Relaxed surfaces of HfZn (Cmcm)

Miller indices refer to the conventional cell with roughly a = 3.2 Å, b = 10.8 Å, c = 4.2 Å. A slab's termination, or an adsorbate's site, needn't be the most stable one. Unless it was free, the lattice is the bulk crystal's, which may come from another functional.

A (001) slab (8 Hf and 8 Zn atoms), relaxed in PBEsol:
16
Lattice="3.2478 0 0 -1.6239 5.3286 0 0 0 29.3347" pbc="T T F"
Zn 0 4.705 7.391
Hf 0 1.807 7.639
Hf 1.624 3.587 9.468
Zn 1.624 0.722 9.587
Hf 0 1.78 11.594
Zn 0 4.595 11.591
Zn 1.624 0.727 13.641
Hf 1.624 3.557 13.636
Hf 0 1.772 15.699
Zn 0 4.602 15.694
Zn 1.624 0.734 17.744
Hf 1.624 3.548 17.741
Zn 0 4.607 19.748
Hf 0 1.742 19.867
Hf 1.624 3.522 21.696
Zn 1.624 0.623 21.943

A (111) slab (12 Hf and 12 Zn atoms), relaxed in PBEsol:
24
Lattice="5.2271 0 0 1.009 5.4784 0 0 0 28.2764" pbc="T T F"
Zn 5.228 1.093 7.656
Hf 2.69 2.154 7.872
Hf 5.389 3.861 8.308
Zn 2.771 4.92 8.352
Zn 3.527 0.578 9.88
Hf 0.931 1.58 10.262
Hf 3.487 3.342 10.614
Zn 0.869 4.371 10.864
Hf 3.876 0.979 12.645
Zn 2.275 5.402 12.6
Hf 1.282 2.695 13.079
Zn 3.909 3.701 13.457
Zn 5.718 4.891 14.819
Hf 2.11 0.419 15.198
Hf 4.742 2.135 15.631
Zn 2.125 3.19 15.676
Zn 3.531 4.222 17.413
Hf 6.14 5.25 17.662
Hf 2.46 1.534 18.014
Zn 5.091 2.536 18.396
Zn 1.629 3.673 19.924
Hf 4.239 4.732 19.968
Hf 0.701 0.96 20.404
Zn 3.39 2.021 20.62

A (130) slab (14 Hf and 14 Zn atoms), relaxed in PBEsol:
28
Lattice="4.0956 0 0 0 7.22 0 0 0 30.3621" pbc="T T F"
Zn 1.024 2.479 7.612
Hf 3.072 0.736 8.133
Hf 1.024 5.552 8.143
Zn 3.072 3.63 8.439
Zn 1.024 0.524 9.959
Hf 3.072 5.863 10.336
Hf 1.024 3.496 10.375
Zn 3.072 1.629 10.854
Zn 1.024 5.606 12.256
Hf 1.024 1.291 12.804
Hf 3.072 3.708 12.797
Zn 3.072 6.635 13.278
Zn 1.024 3.373 14.719
Hf 3.072 1.524 15.203
Hf 1.024 6.341 15.16
Zn 3.072 4.492 15.643
Zn 1.024 1.23 17.084
Hf 1.024 4.157 17.566
Hf 3.072 6.574 17.558
Zn 3.072 2.259 18.106
Zn 1.024 6.236 19.508
Hf 1.024 2.002 20.026
Hf 3.072 4.369 19.987
Zn 3.072 0.122 20.404
Zn 1.024 4.235 21.923
Hf 3.072 2.313 22.219
Hf 1.024 7.13 22.229
Zn 3.072 5.386 22.75

A (110) slab (10 Hf and 10 Zn atoms), relaxed in PBEsol:
20
Lattice="4.0956 0 0 0 5.5705 0 0 0 29.5035" pbc="T T F"
Hf 1.024 2.565 7.787
Zn 1.024 5.281 8.436
Zn 3.072 1.055 8.8
Hf 3.072 3.798 9.611
Hf 1.024 1.691 10.608
Zn 1.024 4.394 11.492
Zn 3.072 0.224 11.814
Hf 3.072 2.934 12.668
Hf 1.024 0.733 13.722
Zn 1.024 3.468 14.501
Zn 3.072 4.833 15.003
Hf 3.072 1.998 15.781
Hf 1.024 5.366 16.835
Zn 1.024 2.506 17.69
Zn 3.072 3.907 18.012
Hf 3.072 1.039 18.896
Hf 1.024 4.502 19.893
Zn 1.024 1.675 20.704
Zn 3.072 3.019 21.067
Hf 3.072 0.165 21.716

A (100) slab (14 Hf and 14 Zn atoms), relaxed in PBEsol:
28
Lattice="4.0956 0 0 0 10.6571 0 0 0 24.7435" pbc="T T F"
Zn 3.072 4.608 7.627
Zn 1.024 6.049 7.627
Hf 3.072 1.792 7.67
Hf 1.024 8.866 7.67
Zn 1.024 0.699 9.068
Zn 3.072 9.959 9.068
Hf 1.024 3.497 9.172
Hf 3.072 7.16 9.172
Hf 3.072 1.753 10.72
Hf 1.024 8.904 10.72
Zn 3.072 4.609 10.773
Zn 1.024 6.048 10.773
Zn 1.024 0.729 12.372
Hf 1.024 3.56 12.372
Hf 3.072 7.097 12.372
Zn 3.072 9.928 12.372
Hf 3.072 1.753 14.024
Zn 3.072 4.609 13.97
Zn 1.024 6.048 13.97
Hf 1.024 8.904 14.024
Hf 1.024 3.497 15.571
Hf 3.072 7.16 15.571
Zn 1.024 0.699 15.676
Zn 3.072 9.959 15.676
Hf 3.072 1.792 17.073
Zn 3.072 4.608 17.116
Zn 1.024 6.049 17.116
Hf 1.024 8.866 17.073

A (112) slab (14 Hf and 14 Zn atoms), relaxed in PBEsol:
28
Lattice="5.5705 0 0 -1.8936 7.4419 0 0 0 26.4015" pbc="T T F"
Hf 0.702 6.932 7.903
Zn 5.337 0.467 8.034
Zn 0.276 4.245 7.974
Hf 3.059 5.158 8.683
Hf 1.777 2.14 9.268
Zn 4.474 2.727 9.507
Zn -0.812 7.103 10.134
Hf 3.879 0.105 10.498
Hf 0.689 4.769 10.613
Zn 3.503 5.396 11.354
Zn 0.222 2.093 11.652
Hf 2.915 2.788 11.941
Hf -0.194 7.321 12.79
Zn 4.346 0.685 13.212
Zn -0.669 4.503 13.19
Hf 1.977 5.309 13.611
Hf 0.762 2.4 14.461
Zn 3.455 3.095 14.749
Zn -1.72 7.233 15.048
Hf 2.988 0.419 15.788
Hf -0.202 5.083 15.904
Zn 2.595 5.527 16.267
Zn 4.773 2.461 16.895
Hf 1.9 3.047 17.133
Hf 0.618 0.03 17.719
Zn 3.401 0.942 18.427
Zn 3.91 4.721 18.367
Hf 1.081 5.698 18.498
